Relaxed point defects in HgInAsSe (R3m)

Each is one defect in a periodic cell, named by the atoms that it adds and removes. Nearby atoms may have rearranged, and its site needn't be the most stable one. Unless it was free, the lattice is the bulk crystal's, which may come from another functional.

Na in place of one Hg atom (As12Hg11In12NaSe12, charge +1), relaxed in r2SCAN+rVV10:
48
Lattice="-8.6222 2.489 -7.0914 -2.1556 -8.7116 -7.0914 -10.7778 1.2445 7.0914" pbc="T T T"
In -10.808 -3.942 -10.94
Se -10.732 -3.665 -8.326
Se -4.568 -7.369 -8.21
Se -14.973 -3.75 -8.213
Se -6.589 -3.293 -8.192
Hg -4.673 -4.853 -7.266
Hg -8.563 -4.803 -7.165
Hg -17.078 -4.988 -7.09
Hg -12.796 -4.927 -7.116
Hg -15.021 -1.323 -7.067
Hg -10.986 -1.179 -6.867
Hg -6.731 -0.667 -6.916
Se -8.787 1.087 -6.902
As -4.317 -5.139 -4.688
As -19.403 -1.435 -4.668
As -12.931 -5.08 -4.55
As -8.592 -5.076 -4.611
As -8.587 2.038 -4.613
As -17.265 -5.019 -4.534
As -6.354 -1.425 -4.463
As -15.056 -1.345 -4.502
As -12.926 2.372 -4.521
As -10.758 -1.469 -4.367
In -4.186 -2.706 -3.76
In -10.751 -6.263 -3.739
In -6.456 -6.322 -3.742
In -15.114 -6.238 -3.692
In -8.515 -2.642 -3.673
In -17.234 -2.536 -3.672
In -10.835 1.045 -3.654
In -15.066 1.134 -3.676
In -12.963 -2.646 -3.605
In -6.333 1.026 -3.608
Se -10.523 -6.248 -1.178
Se -4.266 -2.507 -1.132
Se -8.447 -2.404 -1.064
Se -15.148 1.24 -1.053
Se -12.927 -2.636 -0.992
Se -10.847 1.248 -1.047
Se -6.527 1.343 -1.039
Hg -10.515 -3.783 -0.19
Hg -13.045 -0.108 -0.06
Na -12.92 -5.951 0.049
Hg -4.442 -0.037 0.005
Hg -8.69 0.087 0.005
As -12.944 -0.023 2.546
As -8.586 -0.079 2.591
In -10.787 -1.38 2.899

Na in place of one Hg atom (As23Hg22In23NaSe23, charge -1), relaxed in r2SCAN+rVV10:
92
Lattice="0 2.489 14.1828 12.9334 -2.489 7.0914 10.7778 11.2006 0" pbc="T T T"
As 10.764 11.194 2.418
As 4.277 -0.018 2.605
As 6.451 3.735 2.588
As 8.62 7.493 2.604
In 4.29 2.478 3.389
In 8.603 2.484 3.402
In 6.468 6.228 3.386
In 10.769 6.218 3.383
In 12.831 10.002 3.408
Se 10.652 -1.176 5.983
Se 4.305 2.478 6.018
Se 8.604 2.507 6.026
Se 12.93 2.471 6.041
Se 6.481 6.239 6.01
Se 10.789 6.196 6.01
Se 15.091 6.217 6.034
Se 8.609 9.945 6.048
Se 17.217 9.945 6.032
Se 12.937 9.95 6.034
Hg 2.15 1.232 7.125
Hg 6.463 1.229 7.105
Hg 10.751 1.228 7.133
Hg 15.111 1.226 7.126
Hg 12.944 4.947 7.109
Hg 4.335 4.971 7.06
Hg 8.626 4.983 7.114
Hg 17.268 4.999 7.117
Hg 10.78 8.681 7.074
Hg 15.077 8.697 7.128
Hg 19.396 8.732 7.143
As 4.327 4.997 9.629
As 10.777 8.678 9.645
As 2.146 1.248 9.696
As 6.458 1.238 9.681
As 10.795 1.224 9.705
As 15.054 1.225 9.699
As 8.626 4.97 9.685
As 12.933 4.973 9.681
As 17.233 4.973 9.689
As 15.089 8.706 9.699
As 19.412 8.692 9.712
In 12.924 -0.115 10.51
In 8.616 -0.009 10.491
In 6.453 3.731 10.478
In 10.78 3.712 10.494
In 15.076 3.712 10.492
In 2.191 3.753 10.486
In 8.623 7.456 10.508
In 12.927 7.457 10.505
In 17.245 7.458 10.51
In 21.631 7.51 10.513
In 10.773 11.149 10.489
In 15.075 11.198 10.507
Se 8.627 -0.014 13.119
Se 12.934 0.008 13.136
Se 6.476 3.731 13.097
Se 10.796 3.734 13.116
Se 15.09 3.728 13.115
Se 2.278 3.797 13.07
Se 12.947 7.445 13.126
Se 8.611 7.455 13.129
Se 17.237 7.464 13.133
Se 10.793 11.088 13.076
Se 15.089 11.197 13.13
Hg 4.318 2.497 14.215
Hg 8.626 2.487 14.162
Hg 12.943 2.488 14.229
Hg 6.453 6.204 14.197
Hg 10.775 6.222 14.202
Hg 15.09 6.2 14.219
Hg 19.387 6.218 14.226
Hg 12.918 9.942 14.222
Hg 21.565 9.941 14.222
Hg 8.66 9.961 14.215
Hg 17.239 9.959 14.212
As 8.58 2.499 16.73
As 12.926 2.477 16.796
As 10.77 6.213 16.775
As 15.08 6.222 16.791
As 19.399 6.223 16.796
As 12.93 9.978 16.794
As 17.242 9.952 16.785
As 21.561 9.961 16.793
In 6.439 1.244 17.591
In 10.719 1.266 17.579
In 12.921 4.966 17.603
In 17.236 4.975 17.6
In 15.072 8.717 17.594
In 19.4 8.715 17.605
Se 17.25 5.005 20.219
Se 19.414 8.724 20.226
Na 12.93 0.024 20.913

Na in place of one Hg atom (As12Hg11In12NaSe12, charge -1), relaxed in HSE06:
48
Lattice="-8.6222 2.489 -7.0914 -2.1556 -8.7116 -7.0914 -10.7778 1.2445 7.0914" pbc="T T T"
As -10.794 -6.215 -11.692
In -10.764 -3.812 -10.741
Se -4.426 -7.429 -8.193
Se -15.051 -3.719 -8.161
Se -6.427 -3.702 -8.178
Se -8.643 -0.05 -8.185
Se -10.771 -3.709 -8.122
Hg -17.243 -4.965 -7.117
Hg -12.925 -4.973 -7.063
Hg -8.586 -4.957 -7.145
Hg -4.341 -5.033 -7.059
Hg -10.773 -1.207 -7.053
Hg -6.547 -1.235 -7.068
As -8.58 -4.95 -4.562
As -17.28 -4.964 -4.539
As -12.939 -4.972 -4.486
As -4.271 -4.969 -4.483
As -19.412 -1.265 -4.519
As -15.074 -1.228 -4.509
As -10.771 -1.209 -4.473
As -6.453 -1.205 -4.49
As -12.914 2.49 -4.474
In -15.139 -6.185 -3.687
In -10.727 -6.188 -3.74
In -6.442 -6.204 -3.699
In -17.231 -2.478 -3.711
In -12.916 -2.477 -3.679
In -8.603 -2.472 -3.699
In -4.303 -2.471 -3.68
In -15.086 1.266 -3.681
In -6.538 1.308 -3.672
In -10.709 1.295 -3.642
Se -10.63 -6.136 -1.158
Se -12.939 -2.494 -1.055
Se -8.612 -2.458 -1.07
Se -4.314 -2.478 -1.052
Se -15.109 1.248 -1.059
Se -10.818 1.249 -1.022
Se -6.482 1.252 -1.048
Na -12.891 -7.383 -0.289
Hg -10.784 -3.753 -0.002
Hg -6.493 -3.73 0.002
Hg -13.003 -0.032 0.031
Hg -8.663 0.013 0.012
Hg -4.339 0.002 0.041
As -12.924 0.019 2.602
As -8.632 0.006 2.592
In -10.782 -1.282 3.41

Na in place of one Hg atom (As12Hg11In12NaSe12, atomic moments summing to 0.7 μB), relaxed in HSE06:
48
Lattice="-8.6222 2.489 -7.0914 -2.1556 -8.7116 -7.0914 -10.7778 1.2445 7.0914" pbc="T T T"
As -10.807 -6.226 -11.683
In -10.78 -3.822 -10.745
Se -4.411 -7.416 -8.187
Se -15.042 -3.71 -8.157
Se -6.422 -3.696 -8.172
Se -8.631 -0.055 -8.182
Se -10.765 -3.711 -8.121
Hg -17.235 -4.957 -7.121
Hg -12.924 -4.971 -7.07
Hg -4.33 -5.016 -7.064
Hg -8.58 -4.949 -7.145
Hg -10.765 -1.214 -7.065
Hg -6.527 -1.227 -7.072
As -8.586 -4.951 -4.56
As -17.285 -4.968 -4.541
As -12.944 -4.976 -4.49
As -4.277 -4.97 -4.485
As -19.419 -1.269 -4.53
As -15.081 -1.232 -4.509
As -10.777 -1.217 -4.481
As -6.455 -1.207 -4.491
As -12.923 2.489 -4.481
In -15.153 -6.194 -3.682
In -10.743 -6.195 -3.736
In -6.457 -6.211 -3.697
In -17.252 -2.487 -3.707
In -12.933 -2.487 -3.676
In -8.616 -2.477 -3.698
In -4.317 -2.48 -3.674
In -15.102 1.256 -3.679
In -6.553 1.299 -3.667
In -10.738 1.278 -3.641
Se -10.616 -6.124 -1.155
Se -12.929 -2.484 -1.05
Se -8.595 -2.448 -1.067
Se -15.094 1.257 -1.054
Se -4.301 -2.469 -1.043
Se -10.806 1.252 -1.018
Se -6.473 1.261 -1.04
Na -12.881 -7.39 -0.292
Hg -10.767 -3.738 -0.017
Hg -6.477 -3.723 -0.001
Hg -12.989 -0.021 0.028
Hg -8.65 0.018 0.011
Hg -4.325 0.016 0.028
As -12.928 0.015 2.603
As -8.637 0.004 2.593
In -10.796 -1.294 3.413

Na in place of one Hg atom (As12Hg11In12NaSe12, charge +1), relaxed in HSE06:
48
Lattice="-8.6222 2.489 -7.0914 -2.1556 -8.7116 -7.0914 -10.7778 1.2445 7.0914" pbc="T T T"
In -10.808 -3.919 -10.95
Se -10.744 -3.688 -8.325
Se -4.577 -7.355 -8.221
Se -14.982 -3.752 -8.21
Se -6.597 -3.327 -8.195
Hg -4.667 -4.854 -7.267
Hg -8.571 -4.822 -7.164
Hg -17.088 -4.982 -7.098
Hg -12.811 -4.942 -7.12
Hg -15.027 -1.324 -7.072
Hg -11.014 -1.193 -6.867
Hg -6.699 -0.68 -6.915
Se -8.76 1.067 -6.854
As -4.328 -5.125 -4.678
As -19.391 -1.432 -4.665
As -8.588 -5.072 -4.6
As -8.582 2.036 -4.599
As -12.925 -5.076 -4.545
As -17.258 -5.019 -4.532
As -15.051 -1.343 -4.501
As -12.933 2.372 -4.516
As -10.755 -1.456 -4.366
As -6.365 -1.41 -4.45
In -4.198 -2.693 -3.755
In -10.745 -6.255 -3.731
In -6.456 -6.324 -3.737
In -15.11 -6.236 -3.693
In -8.517 -2.636 -3.676
In -17.226 -2.539 -3.68
In -15.068 1.134 -3.677
In -12.955 -2.639 -3.61
In -6.327 1.036 -3.606
In -10.835 1.054 -3.65
Se -10.525 -6.23 -1.174
Se -4.277 -2.506 -1.128
Se -8.456 -2.417 -1.071
Se -15.138 1.241 -1.053
Se -12.928 -2.628 -1.005
Se -10.842 1.23 -1.048
Se -6.523 1.324 -1.038
Hg -10.52 -3.774 -0.194
Hg -13.043 -0.112 -0.059
Na -12.927 -5.956 0.034
Hg -4.433 -0.032 0.002
Hg -8.684 0.075 -0.003
As -8.577 -0.066 2.587
As -12.949 -0.023 2.55
In -10.779 -1.369 2.853
